Relaxed structures: I4/mmm CaO2(001) on P4/nmm Ba2OTe(001)

5 cells of CaO2(001) on 2 of Ba2OTe(001), with [2-10] along [110]; the film is strained by −2.6% and −2.6% in the plane and +2.7% along its normal. The learned potential PET-MAD placed the film on the substrate, for up to three pairs of terminations. DFT then relaxed up to 6 Å on each side of the interface, with the rest of the substrate held and the rest of the film rigid, and the same atoms of each slab alone.

The interface (16 Ba, 30 Ca, 68 O and 8 Te atoms), relaxed in r2SCAN+rVV10:
122
Lattice="5.0417 5.0417 0 -5.0417 5.0417 0 0 0 51.2" pbc="T T F"
Ba 0.003 2.524 6.676
Ba 0.003 7.565 6.676
Te -2.519 5.045 6.998
Te 2.523 5.045 6.998
O 0.005 2.526 9.056
O 0.005 7.567 9.056
Ba 2.514 2.521 9.958
Ba -0.006 5.042 9.962
Ba 5.036 5.042 9.962
Ba 2.514 7.563 9.958
O -2.521 5.042 10.839
O 2.521 5.042 10.839
Te 0 2.521 12.923
Te 0 7.563 12.923
Ba -2.521 5.042 13.278
Ba 2.521 5.042 13.278
Ba 0 2.521 16.592
Ba 0 7.563 16.592
Te -2.521 5.042 16.946
Te 2.521 5.042 16.946
O 0 2.521 19.031
O 0 7.563 19.031
Ba -0.007 5.042 19.929
Ba 5.034 5.04 19.926
Ba -2.52 7.56 19.926
Ba 2.512 7.561 19.93
O -2.533 5.041 20.828
O 2.511 5.036 20.83
Te -0.02 2.521 22.862
Te -0.008 7.556 22.901
Ba -2.538 5.045 23.24
Ba 2.513 5.033 23.241
O 1.986 3.601 25.864
O -1.16 4.625 25.853
O -4.087 5.504 25.867
O 2.865 6.528 25.857
Ca -0.095 2.541 26.134
O -0.107 7.588 26.084
Ca -3.134 3.522 26.835
Ca 0.879 5.574 26.822
Ca 3.96 4.554 26.868
Ca -2.114 6.602 26.858
O 1.869 3.554 27.372
O -1.107 4.508 27.359
O -4.13 5.607 27.376
O 2.968 6.576 27.365
O -0.101 7.579 27.629
O -0.104 2.547 29.375
O -3.116 3.575 29.378
O 3.913 4.577 29.379
O 0.921 5.559 29.378
O -2.133 6.565 29.379
Ca 1.901 3.547 30.137
Ca -1.102 4.553 30.139
Ca -4.146 5.582 30.139
Ca 2.931 6.59 30.132
Ca -0.102 7.587 30.085
O -0.103 2.546 30.877
O -3.128 3.554 30.877
O 3.93 4.563 30.877
O 0.905 5.571 30.877
O -2.12 6.579 30.877
O 1.912 3.555 32.77
O -1.113 4.563 32.77
O -4.138 5.571 32.77
O 2.92 6.58 32.77
O -0.105 7.588 32.77
Ca -0.104 2.547 33.526
Ca -3.129 3.556 33.526
Ca 3.93 4.564 33.526
Ca 0.905 5.572 33.526
Ca -2.12 6.581 33.526
O 1.914 3.554 34.283
O -1.111 4.563 34.283
O -4.136 5.571 34.283
O 2.922 6.579 34.283
O -0.103 7.588 34.283
O -0.105 2.546 36.177
O -3.13 3.555 36.177
O 3.928 4.563 36.177
O 0.903 5.571 36.177
O -2.122 6.58 36.177
Ca 1.913 3.556 36.932
Ca -1.112 4.564 36.932
Ca -4.137 5.572 36.932
Ca 2.921 6.581 36.932
Ca -0.104 7.589 36.932
O -0.103 2.546 37.69
O -3.128 3.554 37.69
O 3.93 4.563 37.69
O 0.905 5.571 37.69
O -2.12 6.579 37.69
O 1.912 3.555 39.583
O -1.113 4.563 39.583
O -4.138 5.571 39.583
O 2.92 6.58 39.583
O -0.105 7.588 39.583
Ca -0.106 2.549 40.322
Ca -3.131 3.557 40.322
Ca 3.927 4.565 40.322
Ca 0.902 5.574 40.322
Ca -2.123 6.582 40.322
O 1.911 3.559 41.089
O -1.114 4.567 41.089
O -4.139 5.575 41.089
O 2.919 6.584 41.089
O -0.106 7.592 41.089
O -0.105 2.538 43.014
O -3.13 3.547 43.014
O 3.928 4.555 43.014
O 0.903 5.563 43.014
O -2.122 6.572 43.014
Ca 1.913 3.548 43.712
Ca -1.112 4.557 43.712
Ca -4.137 5.565 43.712
Ca 2.921 6.573 43.712
Ca -0.104 7.582 43.712
O -0.102 2.538 44.529
O -3.127 3.546 44.529
O 3.932 4.554 44.529
O 0.907 5.563 44.529
O -2.118 6.571 44.529

The strained slab of I4/mmm CaO2(001) alone (30 Ca and 60 O atoms), relaxed in r2SCAN+rVV10:
90
Lattice="5.0417 5.0417 0 -5.0417 5.0417 0 0 0 32" pbc="T T F"
O 1.906 3.552 6.731
O -1.119 4.561 6.731
O -4.144 5.569 6.731
O 2.915 6.577 6.731
O -0.11 7.586 6.731
Ca -0.11 2.544 7.534
Ca -3.135 3.552 7.534
Ca 3.923 4.561 7.534
Ca 0.898 5.569 7.534
Ca -2.127 6.577 7.534
O 1.907 3.552 8.241
O -1.119 4.56 8.241
O -4.144 5.569 8.241
O 2.915 6.577 8.241
O -0.11 7.585 8.241
O -0.111 2.547 10.148
O -3.136 3.556 10.148
O 3.923 4.564 10.148
O 0.898 5.573 10.148
O -2.127 6.581 10.148
Ca 1.906 3.555 10.886
Ca -1.119 4.564 10.886
Ca -4.144 5.572 10.886
Ca 2.915 6.58 10.886
Ca -0.11 7.589 10.886
O -0.11 2.546 11.647
O -3.135 3.555 11.647
O 3.924 4.563 11.647
O 0.898 5.571 11.647
O -2.126 6.58 11.647
O 1.905 3.555 13.54
O -1.12 4.563 13.54
O -4.145 5.572 13.54
O 2.913 6.58 13.54
O -0.112 7.588 13.54
Ca -0.11 2.548 14.296
Ca -3.135 3.556 14.296
Ca 3.923 4.564 14.296
Ca 0.898 5.573 14.296
Ca -2.127 6.581 14.296
O 1.907 3.555 15.053
O -1.118 4.563 15.053
O -4.143 5.571 15.053
O 2.915 6.58 15.053
O -0.11 7.588 15.053
O -0.112 2.547 16.947
O -3.137 3.555 16.947
O 3.921 4.563 16.947
O 0.896 5.572 16.947
O -2.129 6.58 16.947
Ca 1.906 3.556 17.702
Ca -1.119 4.564 17.702
Ca -4.144 5.573 17.702
Ca 2.915 6.581 17.702
Ca -0.111 7.59 17.702
O -0.11 2.546 18.46
O -3.135 3.555 18.46
O 3.924 4.563 18.46
O 0.898 5.571 18.46
O -2.126 6.58 18.46
O 1.905 3.555 20.353
O -1.12 4.563 20.353
O -4.145 5.572 20.353
O 2.913 6.58 20.353
O -0.112 7.588 20.353
Ca -0.113 2.549 21.092
Ca -3.138 3.557 21.092
Ca 3.92 4.566 21.092
Ca 0.895 5.574 21.092
Ca -2.13 6.582 21.092
O 1.904 3.559 21.859
O -1.121 4.567 21.859
O -4.146 5.576 21.859
O 2.912 6.584 21.859
O -0.113 7.592 21.859
O -0.112 2.538 23.784
O -3.137 3.547 23.784
O 3.921 4.555 23.784
O 0.896 5.564 23.784
O -2.129 6.572 23.784
Ca 1.906 3.549 24.482
Ca -1.119 4.557 24.482
Ca -4.144 5.565 24.482
Ca 2.915 6.574 24.482
Ca -0.11 7.582 24.482
O -0.108 2.538 25.299
O -3.133 3.546 25.299
O 3.925 4.555 25.299
O 0.9 5.563 25.299
O -2.125 6.572 25.299
